Relaxed structures: amorphous SiO2/HfO2 with an oxide layer of 50% Ba and 50% Zr

Each slab has the added oxide between SiO2 below and HfO2 above. Learned potentials melted, quenched and relaxed it. DFT then relaxed only its middle, for up to 12 steps.

A slab (Ba4Hf24O108Si24Zr4), relaxed in r2SCAN:
164
Lattice="10.5 0 0 0 10.5 0 0 0 29" pbc="T T F"
O 0.8 4.905 5.023
O 2.121 7.28 5.007
O 3.674 9.359 5.312
O 4.831 1.484 5.417
O 0.813 2.128 5.369
O 10.127 7.461 5.378
O 3.021 3.514 5.484
Si 0.868 6.426 5.591
O 6.137 9.443 5.647
Si 1.425 3.586 5.771
O 0.05 10.174 5.781
Si 4.831 10.38 5.891
Si 3.241 7.932 5.979
Si 4.372 2.923 6.172
O 5.405 4.219 6.157
O 4.287 6.705 6.163
Si 9.913 8.779 6.332
O 6.742 6.724 6.4
Si 0.687 0.964 6.518
Si 6.857 8.357 6.644
O 8.355 8.876 6.562
Si 5.452 5.758 6.77
O 1.055 6.288 7.209
O 2.126 0.716 7.261
O 1.073 3.748 7.347
O 2.691 8.242 7.496
O 4.603 10.493 7.483
O 10.264 1.556 7.742
O 4.023 2.496 7.715
O 0.096 8.623 7.794
Si 3.498 0.993 8.113
Si 1.317 7.613 8.099
O 6.269 8.581 8.129
O 5.309 5.519 8.377
Si 0.381 2.865 8.501
O 9.499 3.696 8.828
O 7.76 10.399 9.324
Si 6.698 9.172 9.564
O 3.272 0.759 9.675
O 1.347 7.314 9.657
O 1.198 2.73 9.858
O 7.462 4.919 9.933
Si 5.826 5.186 9.892
Si 8.513 3.718 10.082
O 7.658 2.353 10.262
O 5.383 9.579 10.418
Si 8.262 0.872 10.502
O 7.551 8.098 10.502
O 5.096 3.92 10.584
O 9.864 1.096 10.755
O 5.64 6.451 10.912
Si 0.261 2.396 11.138
Si 1.648 7.565 11.221
O 9.658 3.701 11.352
Zr 3.862 10.39 11.39
O 2.186 9.067 11.513
O 2.695 6.426 11.677
Si 6.813 7.26 11.686
O 7.704 0.218 11.852
O 4.704 1.672 12.06
Si 4.955 3.276 12.085
O 0.283 7.161 12.102
O 1.379 2.136 12.276
O 7.743 6.253 12.592
O 6.298 8.475 12.738
O 3.704 3.912 12.905
O 6.225 3.67 13.068
Zr 9.771 5.75 13.14
Si 7.385 9.742 13.058
O 0.956 4.497 13.459
Zr 2.938 5.671 13.465
O 3.988 9.9 13.493
Si 0.977 2.855 13.691
O 4.973 6.386 13.695
O 9.949 2.311 13.78
O 8.601 8.957 13.773
O 6.794 0.105 14.266
Hf 6.57 5.228 14.338
O 2.714 7.577 14.315
Ba 0.649 9.16 14.294
Hf 4.553 8.243 14.468
O 8.534 4.704 14.8
O 10.28 6.616 14.772
Ba 4.691 1.561 14.912
O 1.892 2.497 14.953
Hf 8.858 2.158 15.427
O 7.301 6.943 15.532
O 2.799 5.115 15.601
Hf 7.688 9.258 15.718
O 5.351 4.684 15.808
O 8.967 0.29 15.885
O 5.622 9.227 16.012
O 7.021 2.519 16.166
Hf 9.026 6.222 16.315
O 4.413 7.145 16.445
Si 4.137 5.541 16.464
O 9.363 8.236 16.463
O 10.106 2.958 16.613
Zr 1.443 3.783 16.634
O 0.262 5.348 17.507
O 3.568 9.992 17.628
Si 7.071 2.756 17.775
O 0.372 10.004 17.829
O 3.776 5.009 17.949
O 7.338 9.487 17.925
O 2.036 2.696 18.01
O 7.23 4.353 18.017
Hf 5.074 8.666 17.958
O 5.888 1.854 18.425
Hf 9.416 8.802 18.429
O 8.262 1.91 18.522
O 8.671 6.782 18.471
Hf 2.025 9.23 18.632
O 3.377 7.73 18.897
O 5.803 7.014 19.035
O 0.538 7.762 19.132
Hf 7.141 0.368 19.415
Ba 0.079 1.762 19.424
Hf 0.172 5.85 19.431
Hf 7.203 5.632 19.516
Ba 3.754 1.783 19.569
Hf 3.897 5.984 19.658
O 5.459 9.945 19.866
O 1.983 5.171 20.047
O 8.905 10.04 20.015
O 9.057 4.846 20.128
O 1.997 10.351 20.143
O 5.46 4.74 20.156
O 0.227 3.181 21.734
O 3.728 3.185 21.73
O 7.225 3.186 21.732
O 0.226 8.43 21.744
O 3.727 8.433 21.746
O 7.226 8.434 21.746
O 0.228 0.454 21.938
O 3.728 0.459 21.933
O 7.23 0.459 21.935
O 0.229 5.709 21.931
O 3.727 5.711 21.931
O 7.232 5.711 21.936
Hf 1.978 4.596 22.216
Hf 5.478 4.599 22.216
Hf 8.98 4.597 22.219
Hf 1.979 9.845 22.229
Hf 5.478 9.846 22.229
Hf 8.977 9.844 22.231
Hf 0.229 1.93 23.318
Hf 3.729 1.935 23.315
Hf 7.229 1.935 23.316
Hf 0.23 7.177 23.325
Hf 3.728 7.178 23.325
Hf 7.23 7.18 23.327
O 1.979 0.787 23.748
O 5.479 0.788 23.746
O 1.981 3.225 23.686
O 5.475 3.227 23.687
O 8.974 3.224 23.689
O 1.978 6.031 23.747
O 5.478 6.032 23.745
O 8.984 6.03 23.749
O 1.978 8.472 23.701
O 5.477 8.472 23.701
O 8.974 8.471 23.703
O 8.979 0.785 23.751

A slab (Ba4Hf24O108Si24Zr4), relaxed in r2SCAN:
164
Lattice="10.5 0 0 0 10.5 0 0 0 30" pbc="T T F"
O 8.537 1.519 5.481
O 7.627 9.33 5.517
O 7.318 6.586 5.583
O 9.685 7.836 5.713
O 0.241 3.421 5.824
O 8.149 4.062 5.756
O 1.026 5.926 5.987
Si 9.214 2.897 6.14
O 5.529 4.662 6.128
Si 8.112 7.9 6.147
Si 7.677 0.293 6.212
Si 7.079 5.138 6.317
O 2.837 4.144 6.375
O 6.146 0.677 6.645
Si 1.261 4.443 6.625
Si 0.442 7.311 6.566
O 1.574 8.473 6.832
Si 4.309 4.074 7.053
O 4.557 2.524 7.366
O 8.451 0.153 7.629
O 9.367 2.627 7.738
O 7.882 7.853 7.768
O 7.405 5.312 7.909
Si 5.653 1.527 7.964
O 10.353 6.924 8.016
O 3.285 7.091 8.129
O 0.984 4.418 8.244
Si 2.449 8.462 8.215
Si 8.473 1.536 8.498
O 4.376 4.827 8.488
O 7.002 2.208 8.568
O 3.362 9.729 8.563
Si 7.291 6.694 8.757
O 5.745 7.101 8.905
Si 0.138 5.559 9.068
Si 4.351 6.326 9.064
O 5.119 0.822 9.293
O 1.335 8.54 9.382
O 9.39 4.888 9.746
Si 3.866 0.033 9.916
O 9.008 1.266 9.976
O 1.26 5.836 10.28
O 7.744 6.786 10.273
O 2.806 1.084 10.567
O 3.979 6.481 10.618
Si 0.772 8.523 10.863
O 4.419 9.616 11.118
O 2.326 3.648 11.155
Ba 7.84 3.639 11.174
O 10.119 7.463 11.173
O 0.135 9.954 11.212
Si 9.85 0.839 11.314
O 0.476 1.964 11.483
Si 2.081 2.116 11.601
Si 1.51 4.963 11.624
Si 8.572 7.24 11.579
O 2.064 8.204 11.796
Si 3.277 7.098 11.919
O 8.033 8.535 12.261
O 8.759 0.961 12.473
O 8.464 5.919 12.519
O 0.253 4.642 12.61
O 2.519 5.831 12.598
Si 4.635 9.428 12.758
O 4.302 7.812 12.932
O 2.49 2.034 13.161
O 6.046 9.865 13.286
Si 9.406 5.029 13.524
O 3.51 10.255 13.579
Zr 8.017 10.002 13.663
O 8.549 3.737 13.847
Si 3.566 1.284 14.209
O 4.963 2.015 14.252
Ba 1.448 7.613 14.607
O 9.62 9.19 14.616
O 9.897 5.908 14.773
O 7.783 0.323 15.546
O 2.797 1.323 15.66
Ba 1.294 3.546 15.681
Ba 6.771 2.798 15.754
O 2.772 5.604 15.903
O 2.48 9.015 16.158
O 7.849 7.907 16.482
Zr 9.041 9.59 16.515
Zr 9.124 6.426 16.681
O 5.088 4.598 16.999
Si 3.952 5.808 16.956
O 0.127 0.505 17.064
O 9.915 4.51 17.111
O 4.61 7.299 17.071
O 10.422 7.836 17.081
Zr 2.19 10.479 17.129
O 3.447 5.576 18.55
O 3.716 10.001 18.573
O 8.896 6.298 18.738
O 9.065 9.621 18.737
O 3.83 2.505 18.837
O 6.354 2.538 18.804
O 9.08 2.523 18.829
O 1.113 2.62 18.829
Hf 5.168 7.955 18.848
O 1.163 9.598 18.948
O 6.277 9.691 18.864
O 6.122 6.134 19.04
Hf 5.049 4.246 19.108
Hf 10.261 4.287 19.075
O 0.911 6.1 19.058
Hf 10.287 0.91 19.16
Hf 10.366 7.874 19.247
Hf 5.054 0.913 19.316
O 3.62 7.824 20.142
Hf 2.466 2.622 20.403
Hf 7.733 2.61 20.368
Hf 2.44 6.018 20.352
Hf 7.634 6.154 20.39
Hf 2.532 9.602 20.427
Hf 7.714 9.593 20.386
O 8.83 4.41 20.508
O 8.857 0.814 20.639
O 3.659 4.34 20.658
O 8.898 7.894 20.662
O 3.667 0.828 20.774
O 1.114 0.874 20.804
O 1.123 4.295 20.834
O 6.356 4.29 20.801
O 6.358 7.93 20.805
O 6.362 0.879 20.861
O 1.184 7.894 20.878
O 2.267 2.6 22.521
O 7.515 2.605 22.501
O 2.266 6.105 22.524
O 7.513 6.109 22.503
O 2.267 9.607 22.523
O 7.512 9.616 22.499
O 4.986 2.607 22.705
O 10.24 2.602 22.709
O 4.983 6.109 22.701
O 10.24 6.106 22.712
O 4.984 9.608 22.703
O 10.24 9.604 22.707
Hf 0.858 0.853 23.004
Hf 6.103 0.858 22.984
Hf 0.855 4.353 23.006
Hf 6.101 4.358 22.984
Hf 0.856 7.856 23.006
Hf 6.1 7.86 22.982
Hf 3.522 2.604 24.103
Hf 8.763 2.603 24.09
Hf 3.522 6.106 24.104
Hf 8.763 6.106 24.09
Hf 3.522 9.606 24.104
Hf 8.763 9.607 24.088
O 2.227 0.858 24.481
O 4.671 0.855 24.521
O 7.471 0.862 24.46
O 9.913 0.852 24.522
O 2.225 4.355 24.48
O 4.669 4.357 24.519
O 7.47 4.36 24.457
O 9.909 4.353 24.521
O 2.226 7.857 24.481
O 4.67 7.856 24.52
O 7.471 7.865 24.453
O 9.91 7.856 24.523

A slab (Ba4Hf24O108Si24Zr4), relaxed in r2SCAN:
164
Lattice="10.5 0 0 0 10.5 0 0 0 29" pbc="T T F"
O 0.289 7.352 5.041
O 8.168 8.371 5.04
O 7.539 0.433 5.199
O 8.546 5.795 5.249
O 2.95 8.216 5.246
O 5.524 9.154 5.171
O 7.878 3.098 5.575
Si 9.219 7.242 5.574
Si 7.068 9.426 5.641
O 3.415 0.221 5.902
O 10.325 4.081 5.946
Si 4.06 9.236 5.901
O 9.895 1.526 5.968
Si 1.636 7.568 5.967
Si 8.265 1.59 6.077
O 1.94 2.366 6.095
Si 8.732 4.411 6.068
Si 0.412 2.685 6.511
O 2.099 6.208 6.74
Si 2.875 1.327 6.945
O 9.375 7.399 7.191
O 1.203 8.597 7.157
O 7.112 9.356 7.273
O 4.313 8.902 7.452
O 4.19 2.051 7.591
O 8.316 4.594 7.612
O 7.849 1.303 7.655
O 9.588 9.929 7.905
Si 10.303 8.498 7.955
O 1.874 0.763 8.135
O 0.317 2.795 8.14
O 5.764 4.244 8.14
O 3.12 4.274 8.165
Si 2.657 5.803 8.215
Si 8.041 10.284 8.241
Si 4.426 3.384 8.494
O 3.954 6.67 8.671
Si 7.292 4.259 8.833
Si 4.037 8.259 8.887
Si 1.037 1.749 9.177
O 1.585 6.142 9.425
O 0.006 8.142 9.501
O 2.596 8.673 9.511
O 7.895 2.953 9.733
O 7.78 0.133 9.808
O 7.337 5.538 9.826
O 10.133 1.3 9.943
O 4.438 2.923 10.038
O 5.158 8.582 9.991
Si 1.462 7.676 10.075
Si 8.553 1.525 10.28
O 1.951 2.429 10.278
Ba 0.197 4.119 11.35
Si 7.427 5.999 11.389
Si 3.579 2.815 11.456
Si 4.998 7.855 11.46
O 3.857 6.764 11.554
O 1.337 7.801 11.648
O 8.946 6.449 11.717
O 6.489 7.27 11.762
O 8.539 1.527 11.926
O 2.762 4.139 11.953
O 7.094 4.675 12.235
O 3.115 1.458 12.333
O 5.059 2.909 12.372
O 4.603 9.056 12.515
Zr 10.179 7.681 12.726
O 9.508 9.643 12.681
O 0.512 1.389 12.825
Si 9.539 0.717 13.024
Si 5.902 4.057 13.171
Zr 3.035 5.745 13.214
O 0.784 5.771 13.194
Si 2.004 1.11 13.462
Ba 6.223 0.731 13.604
O 4.923 5.243 13.6
O 2.148 9.97 13.725
Si 3.625 9.139 13.841
O 2.956 7.729 14.31
O 6.652 3.264 14.374
O 8.956 1.078 14.49
O 10.286 7.733 14.672
O 2.094 1.851 14.868
O 2.526 4.685 14.877
O 4.496 9.93 14.887
Zr 0.346 5.452 15.245
O 9.001 5.123 15.36
Hf 1.422 8.59 15.763
O 7.346 9.944 16.121
O 4.647 2.687 16.176
Hf 2.683 3.218 16.243
O 5.732 5.479 16.325
Ba 7.953 7.312 16.324
Hf 6.338 3.614 16.368
Hf 8.74 0.658 16.488
O 1.344 6.805 16.461
O 10.463 9.865 16.577
O 0.903 4.177 16.812
O 2.491 9.492 17.165
Ba 4.961 0.116 17.309
O 7.302 2.006 17.375
O 2.543 1.693 17.811
O 10.036 1.492 17.987
O 6.088 7.469 17.976
Zr 4.895 5.814 18.147
Hf 1.145 0.221 18.173
O 3.234 4.266 18.154
O 10.044 6.568 18.174
O 3.088 6.855 18.196
Hf 1.364 5.614 18.331
O 5.934 4.089 18.454
O 8.309 9.06 18.974
O 1.132 9.161 19.446
O 8.395 3.87 19.517
Hf 2.869 2.73 19.553
Hf 6.805 2.662 19.58
Hf 9.924 2.709 19.647
O 1.085 3.937 19.569
Hf 9.817 7.852 19.617
O 4.704 9.25 19.59
Hf 3.032 8.157 19.686
Hf 6.591 8.214 19.696
O 4.758 1.908 19.892
O 1.322 1.367 20.05
O 8.277 1.376 20.142
O 4.817 6.637 20.126
O 1.315 6.687 20.123
O 8.139 6.838 20.189
O 3.008 2.622 21.747
O 6.505 2.619 21.745
O 10.008 2.617 21.745
O 3.001 7.87 21.741
O 6.507 7.867 21.743
O 10.01 7.867 21.743
O 3.008 0.096 21.938
O 6.507 0.092 21.935
O 10.007 0.091 21.934
O 3.006 5.344 21.936
O 6.508 5.342 21.937
O 10.007 5.339 21.932
Hf 1.258 1.212 22.228
Hf 4.758 1.212 22.229
Hf 8.258 1.209 22.227
Hf 1.256 6.461 22.225
Hf 4.757 6.459 22.224
Hf 8.259 6.459 22.225
Hf 3.006 3.876 23.329
Hf 6.507 3.874 23.328
Hf 10.007 3.875 23.327
Hf 3.005 9.124 23.325
Hf 6.506 9.124 23.325
Hf 10.007 9.124 23.326
O 1.257 2.584 23.7
O 4.758 2.585 23.702
O 8.256 2.583 23.697
O 1.256 7.833 23.699
O 4.753 7.834 23.692
O 8.259 7.833 23.695
O 1.255 5.026 23.754
O 4.756 5.026 23.754
O 8.258 5.025 23.755
O 1.256 10.275 23.755
O 4.757 10.274 23.754
O 8.256 10.274 23.754

A slab (Ba4Hf24O108Si24Zr4), relaxed in r2SCAN:
164
Lattice="10.5 0 0 0 10.5 0 0 0 30" pbc="T T F"
O 8.62 4.161 5.466
O 0.747 5.16 5.624
O 5.714 4.137 5.658
O 2.702 7.331 5.751
O 5.277 7.773 5.938
O 3.892 2.138 6.086
Si 7.195 4.681 6.136
O 7.341 6.293 6.075
Si 10.064 4.243 6.285
Si 2.022 5.938 6.341
O 3.81 9.864 6.263
O 3.202 4.806 6.374
Si 4.367 3.67 6.508
Si 3.845 8.242 6.505
O 0.061 2.708 6.635
O 7.486 8.92 6.724
Si 6.628 7.547 6.791
O 9.301 0.423 6.904
Si 3.911 0.792 7.044
O 9.757 8.275 7.637
Si 8.727 9.537 7.555
O 7.202 4.192 7.674
O 9.688 4.899 7.737
O 1.394 6.51 7.723
Si 9.943 1.676 7.759
O 5.21 1.019 8.04
O 2.667 0.768 8.054
O 4.679 3.568 8.098
O 3.847 7.892 8.109
O 6.277 7.185 8.358
Si 0.535 7.675 8.444
Si 8.517 4.153 8.594
O 8.979 2.593 8.71
O 1.433 8.998 8.688
O 0.371 0.977 8.89
Si 5.148 2.332 9.026
O 8.257 10.079 9.005
Si 1.675 0.043 9.091
Si 4.896 7.31 9.216
O 0.03 7.013 9.848
O 8.007 4.997 9.877
O 5.116 5.79 9.945
O 6.225 3.243 9.987
O 4.14 1.904 10.217
Si 6.431 4.853 10.372
O 4.797 8.388 10.377
O 2.013 0.098 10.64
Si 7.877 10.098 10.591
O 6.276 0.146 10.896
O 7.374 8.58 11.119
O 0.597 4.786 11.25
Si 0.095 6.339 11.315
Si 5.819 9.116 11.433
O 8.857 0.448 11.459
O 2.871 3.68 11.571
Si 3.965 2.452 11.735
O 6.651 5.335 11.963
Si 1.73 0.752 12.069
O 0.816 2.117 12.101
O 9.17 6.228 12.063
Si 1.356 3.695 12.208
O 1.102 7.317 12.192
O 3.201 1.263 12.598
O 5.152 3.046 12.578
Ba 7.447 1.941 12.893
Si 7.85 5.96 12.924
O 5.186 8.956 12.856
O 1.389 10.001 13.039
O 9.664 8.708 13.168
Si 0.744 8.502 13.277
Ba 4.052 5.284 13.443
O 1.485 4.193 13.71
O 7.436 7.374 13.691
Si 8.394 8.669 14.138
O 8.034 5.002 14.219
O 7.774 10.131 14.322
O 1.292 8.073 14.716
Ba 3.937 9.884 14.732
O 5.952 1.338 15.253
O 4.346 3.918 15.629
O 8.854 8.136 15.618
Zr 8.11 6.29 15.967
Ba 0.973 3.545 16.118
Zr 7.331 0.14 16.323
O 2.554 5.969 16.302
O 5.956 6.267 16.429
O 6.041 9.125 16.42
O 9.783 5.553 16.593
Hf 4.851 2.278 16.65
Zr 1.45 7.6 16.716
O 3.248 1.177 16.806
O 9.186 0.724 16.989
O 2.77 8.973 16.995
Hf 4.277 5.369 17.108
O 6.405 1.432 17.706
Hf 6.057 7.795 17.909
O 7.976 7.025 17.986
O 4.571 3.746 18.241
O 8.051 4.322 18.535
O 4.309 6.814 18.471
O 0.735 6.924 18.456
O 0.797 9.438 18.529
Hf 2.697 10.47 18.492
O 0.576 4.175 18.56
O 7.583 9.658 18.643
Zr 9.821 0.363 18.836
Hf 9.6 5.607 18.76
O 4.614 9.341 18.817
O 1.2 1.407 19.021
Hf 5.892 0.388 19.372
O 4.029 1.325 19.452
O 9.33 1.966 19.942
O 6.19 7.398 20.003
Hf 0.754 3.091 20.146
Hf 4.508 3.191 20.238
Hf 7.815 3.38 20.225
Hf 0.862 8.099 20.195
O 9.51 7.07 20.295
Hf 4.124 7.937 20.324
Hf 7.929 8.349 20.291
O 6.307 2.012 20.402
O 2.61 9.514 20.497
O 2.623 3.845 20.622
O 2.469 6.955 20.559
O 9.637 9.652 20.63
O 9.636 4.434 20.702
O 6.06 4.463 20.738
O 6.328 9.724 20.884
O 0.877 3.201 22.368
O 4.376 3.206 22.366
O 7.884 3.2 22.368
O 0.881 8.45 22.376
O 7.889 8.449 22.377
O 4.38 8.454 22.374
O 0.876 0.478 22.571
O 4.378 0.48 22.566
O 7.881 0.476 22.57
O 0.879 5.728 22.569
O 4.38 5.732 22.561
O 7.881 5.729 22.566
Hf 2.63 4.618 22.85
Hf 6.129 4.619 22.849
Hf 9.63 4.615 22.854
Hf 2.627 9.866 22.858
Hf 6.128 9.867 22.858
Hf 9.63 9.864 22.862
Hf 0.877 1.955 23.956
Hf 4.377 1.956 23.95
Hf 7.879 1.953 23.954
Hf 0.88 7.201 23.96
Hf 4.382 7.202 23.956
Hf 7.883 7.2 23.959
O 6.126 3.249 24.32
O 9.628 3.249 24.33
O 2.627 3.25 24.325
O 2.629 8.498 24.332
O 6.131 8.498 24.33
O 9.633 8.496 24.339
O 2.628 0.81 24.381
O 6.126 0.809 24.378
O 9.627 0.807 24.384
O 2.634 6.055 24.378
O 6.13 6.056 24.377
O 9.629 6.054 24.382

A slab (Ba4Hf24O108Si24Zr4), relaxed in r2SCAN:
164
Lattice="10.5 0 0 0 10.5 0 0 0 29" pbc="T T F"
O 6.755 5.609 5.031
O 3.919 6.022 5.021
O 9.316 6.219 5.038
O 10.026 8.776 5.037
O 8.464 3.611 5.205
O 1.366 6.71 5.204
O 8.96 0.891 5.42
Si 8.218 5.173 5.604
Si 10.4 7.28 5.605
O 2.693 2.35 5.718
Si 5.292 5.45 5.705
O 5.055 3.831 5.772
O 0.951 0.298 5.885
Si 9.948 10.167 5.888
Si 8.991 2.382 6.125
Si 2.692 6.386 6.056
O 4.995 1.237 6.412
Si 4.161 2.634 6.39
O 0.071 2.704 6.397
Si 1.38 1.749 6.484
O 3.12 7.67 6.949
O 5.299 9.043 7.024
O 2.547 5.173 7.149
O 5.401 6.365 7.072
O 8.339 5.241 7.223
O 10.437 7.407 7.236
O 9.418 9.768 7.386
Si 5.199 0.071 7.539
O 8.08 2.36 7.478
Si 4.609 7.704 7.607
O 3.86 3.095 7.912
O 1.715 1.569 8.047
O 6.625 0.3 8.246
Si 9.597 8.398 8.236
O 3.906 0.121 8.517
Si 3.162 4.442 8.476
O 8.208 7.57 8.505
Si 7.46 1.638 8.735
Si 8.342 5.941 8.664
Si 2.658 0.889 9.232
O 4.95 7.613 9.184
O 1.791 4.241 9.341
O 4.251 5.168 9.414
O 9.635 5.296 9.358
O 6.928 5.659 9.439
O 8.755 1.246 9.606
O 6.58 2.679 9.593
O 10.283 8.338 9.685
Si 5.437 6.171 9.934
O 1.592 10.422 9.98
Si 0.451 4.701 10.13
O 3.394 1.639 10.494
O 10.425 3.249 10.732
Si 9.389 1.991 10.932
O 0.885 6.099 10.918
Si 0.099 7.531 11.096
Si 6.585 2.769 11.247
Ba 6.759 9.052 11.168
O 5.527 6.653 11.448
Si 0.916 10.331 11.448
O 9.998 0.623 11.556
O 5.811 1.377 11.632
Si 4.22 1.044 11.811
O 8.125 2.548 11.752
O 5.943 4.051 11.871
O 9.238 7.219 11.914
O 0.844 8.762 11.868
O 4.239 9.952 12.047
O 1.702 0.615 12.582
O 3.756 1.853 13.164
Zr 5.897 5.547 13.365
Si 9.238 6.697 13.543
O 6.62 9.225 13.595
Si 2.208 1.647 13.752
O 10.256 5.498 13.778
O 7.698 6.316 13.813
O 1.529 3.076 13.931
Zr 4.376 8.939 13.97
O 4.817 7.049 14.139
O 2.455 8.464 14.172
O 9.622 8.048 14.386
O 5.188 4.448 14.756
Zr 0.951 9.484 14.93
O 2.168 0.714 15.039
O 8.982 3.101 14.976
O 9.552 0.016 15.064
Hf 7.903 9.146 15.082
Zr 0.212 4.04 15.154
Ba 5.162 2.038 15.558
O 4.693 9.778 15.705
O 7.193 0.282 16.058
Hf 8.895 1.582 16.23
Ba 3.741 6.033 16.311
O 0.967 5.389 16.52
O 0.36 2.389 16.594
O 7.093 8.241 16.624
O 1.156 9.062 16.725
O 7.348 2.534 17.188
Hf 5.8 9.582 17.424
O 9.633 0.658 18.144
O 4.623 4.051 18.064
O 9.849 7.56 18.101
O 4.667 8 18.125
O 4.884 0.95 18.154
Hf 0.544 6.008 18.439
O 10.299 4.064 18.489
Hf 0.686 2.128 18.557
Hf 0.409 9.233 18.579
Hf 6.242 2.998 18.695
O 1.797 0.339 18.913
O 2.508 5.715 18.944
O 7.273 4.71 19.077
O 7.097 9.916 19.061
O 2.385 2.726 19.422
O 1.676 7.962 19.354
Ba 7.614 7.338 19.49
Hf 3.607 0.858 19.706
Hf 3.619 4.288 19.77
Hf 3.592 7.648 19.776
Hf 8.474 0.541 19.877
Hf 8.902 4.029 19.93
O 7.543 2.321 20.056
O 10.052 2.254 20.294
O 4.784 2.523 20.324
O 9.895 5.808 20.282
O 4.304 9.509 20.305
O 9.815 9.55 20.309
O 4.695 6.004 20.363
O 3.448 0.688 21.978
O 8.698 0.693 21.976
O 3.451 4.189 21.979
O 8.701 4.194 21.977
O 3.453 7.694 21.981
O 8.705 7.686 21.979
O 0.723 0.688 22.172
O 5.972 0.689 22.175
O 0.726 4.189 22.174
O 5.976 4.19 22.173
O 0.731 7.688 22.172
O 5.979 7.687 22.174
Hf 4.858 2.439 22.462
Hf 10.109 2.439 22.459
Hf 4.862 5.938 22.463
Hf 10.111 5.939 22.463
Hf 4.859 9.437 22.463
Hf 10.111 9.437 22.459
Hf 2.194 0.687 23.561
Hf 7.443 0.689 23.56
Hf 2.194 4.186 23.562
Hf 7.446 4.189 23.562
Hf 2.197 7.687 23.564
Hf 7.448 7.687 23.563
O 3.485 2.438 23.931
O 8.736 2.441 23.928
O 3.488 5.936 23.932
O 8.739 5.938 23.934
O 3.488 9.439 23.936
O 8.738 9.441 23.927
O 1.045 2.436 23.988
O 6.295 2.44 23.989
O 1.047 5.939 23.992
O 6.298 5.938 23.991
O 1.046 9.436 23.988
O 6.297 9.437 23.989

A slab (Ba4Hf24O108Si24Zr4), relaxed in r2SCAN:
164
Lattice="10.5 0 0 0 10.5 0 0 0 29" pbc="T T F"
O 10.09 9.16 5.03
O 9.346 1.275 5.114
O 10.116 6.56 5.099
O 9.196 4.045 5.245
O 2.081 8.043 5.339
Si 0.441 7.893 5.611
O 7.469 5.895 5.78
Si 9.2 10.285 5.806
Si 9.087 5.543 5.891
O 4.703 9.292 5.929
O 7.614 9.796 5.902
Si 9.341 2.633 6.035
O 5.853 1.203 6.096
O 4.55 5.86 6.086
Si 3.198 8.731 6.411
Si 6.062 10.117 6.441
O 5.995 3.833 6.557
Si 6.083 5.442 6.553
O 0.166 2.857 6.937
Si 6.465 2.39 7.039
O 8.076 2.392 7.014
O 2.293 9.936 7.005
O 10.027 10.475 7.211
Si 3.392 6.002 7.287
O 0.282 7.858 7.253
O 1.754 5.787 7.354
O 9.614 5.577 7.467
O 3.493 7.612 7.564
Si 1.002 10.329 7.905
O 6.267 6.156 7.996
Si 0.398 6.431 8.063
O 6.15 9.936 8.057
O 3.85 4.76 8.257
O 1.461 1.271 8.486
Si 0.568 2.601 8.479
O 6.029 2.026 8.557
O 1.437 3.772 9.149
Si 6.209 0.56 9.242
O 9.678 2.298 9.219
O 0.919 9.422 9.227
Si 2.925 4.313 9.587
Si 6.671 6.128 9.556
O 0.184 6.667 9.648
O 8.03 6.998 9.715
O 6.966 4.58 9.986
O 7.668 0.599 10.053
O 4.952 0.206 10.182
Si 9.025 1.489 10.43
O 3.685 3.113 10.378
O 5.524 6.865 10.447
Si 9.358 7.323 10.524
O 2.562 5.543 10.573
O 9.577 8.881 10.785
Si 0.684 9.652 10.824
O 2.266 10.412 11.115
O 10.236 0.64 11.191
O 8.506 2.725 11.359
Si 7.238 3.768 11.383
Si 3.856 10.354 11.362
O 5.991 2.757 11.655
Si 4.385 2.726 11.798
Zr 1.269 6.444 11.848
O 1.254 8.358 11.783
O 9.654 6.465 11.881
Si 5.406 7.511 11.956
O 4.515 8.941 11.953
O 4.066 1.203 12.318
O 7.378 4.873 12.505
O 6.889 7.753 12.545
O 3.853 3.798 12.875
O 4.639 6.416 12.876
Ba 7.359 10.332 13.042
O 2.237 5.837 13.462
Ba 0.576 2.066 13.649
Si 3.765 5.252 13.606
Zr 8.026 6.251 13.767
O 8.577 1.869 14.041
O 9.747 5.593 14.369
O 8.714 8.398 14.827
O 7.395 4.157 15.134
O 4.247 5.067 15.143
O 1.809 3.734 15.197
O 6.621 6.736 15.246
O 6.108 9.826 15.216
O 1.001 10.437 15.196
Si 8.251 2.742 15.366
O 3.762 1.583 15.708
O 9.72 3.205 15.946
Hf 0.306 4.966 15.949
O 0.817 7.196 15.922
Zr 10.393 8.885 15.975
O 7.346 1.75 16.32
Hf 7.233 8.465 16.294
Hf 5.541 0.838 16.524
Hf 6.303 5.142 16.547
Ba 3.304 7.411 16.502
Zr 3.244 3.635 16.61
Hf 2.307 0.525 16.657
O 5.364 3.208 17.025
O 3.868 9.927 17.244
O 8.876 9.233 17.348
O 1.873 4.957 17.436
O 4.511 5.414 17.64
O 2.074 2.154 17.68
O 9.926 5.506 17.687
O 7.244 6.825 17.717
O 1.115 9.553 17.668
O 6.436 9.757 17.699
O 7.597 4.301 17.906
O 5.235 1.258 18.61
Hf 6.458 2.887 18.776
O 8.055 1.658 19.017
Hf 8.499 5.836 19.024
O 4.748 7.791 19.011
O 2.245 7.147 19.118
Hf 8.001 10.222 19.07
Hf 1.007 5.577 19.231
Hf 4.634 9.764 19.21
Ba 0.249 2.025 19.535
O 10.092 7.179 19.511
Hf 0.995 8.719 19.5
Hf 4.33 5.947 19.56
O 6 4.565 19.94
O 9.838 4.495 20.013
O 2.74 4.684 20
O 2.718 9.754 19.993
O 9.834 9.908 19.95
O 6.425 9.684 20.128
O 1.016 0.669 21.666
O 4.527 0.664 21.67
O 8.027 0.669 21.668
O 1.011 5.917 21.663
O 4.527 5.914 21.665
O 8.015 5.919 21.666
O 1.016 3.393 21.856
O 4.519 3.388 21.854
O 8.017 3.392 21.858
O 1.022 8.644 21.852
O 4.524 8.641 21.858
O 8.023 8.642 21.863
Hf 2.768 4.507 22.144
Hf 6.268 4.511 22.149
Hf 9.765 4.512 22.147
Hf 2.772 9.76 22.149
Hf 9.772 9.764 22.15
Hf 6.275 9.759 22.152
Hf 1.017 1.927 23.248
Hf 4.52 1.926 23.249
Hf 8.019 1.926 23.249
Hf 1.018 7.177 23.243
Hf 4.521 7.173 23.246
Hf 8.021 7.174 23.25
O 2.769 0.635 23.616
O 6.276 0.636 23.621
O 9.772 0.635 23.623
O 2.769 5.884 23.608
O 6.27 5.884 23.622
O 9.766 5.885 23.618
O 2.768 3.076 23.674
O 6.265 3.077 23.678
O 9.767 3.078 23.676
O 2.769 8.324 23.674
O 6.269 8.326 23.68
O 9.775 8.327 23.676
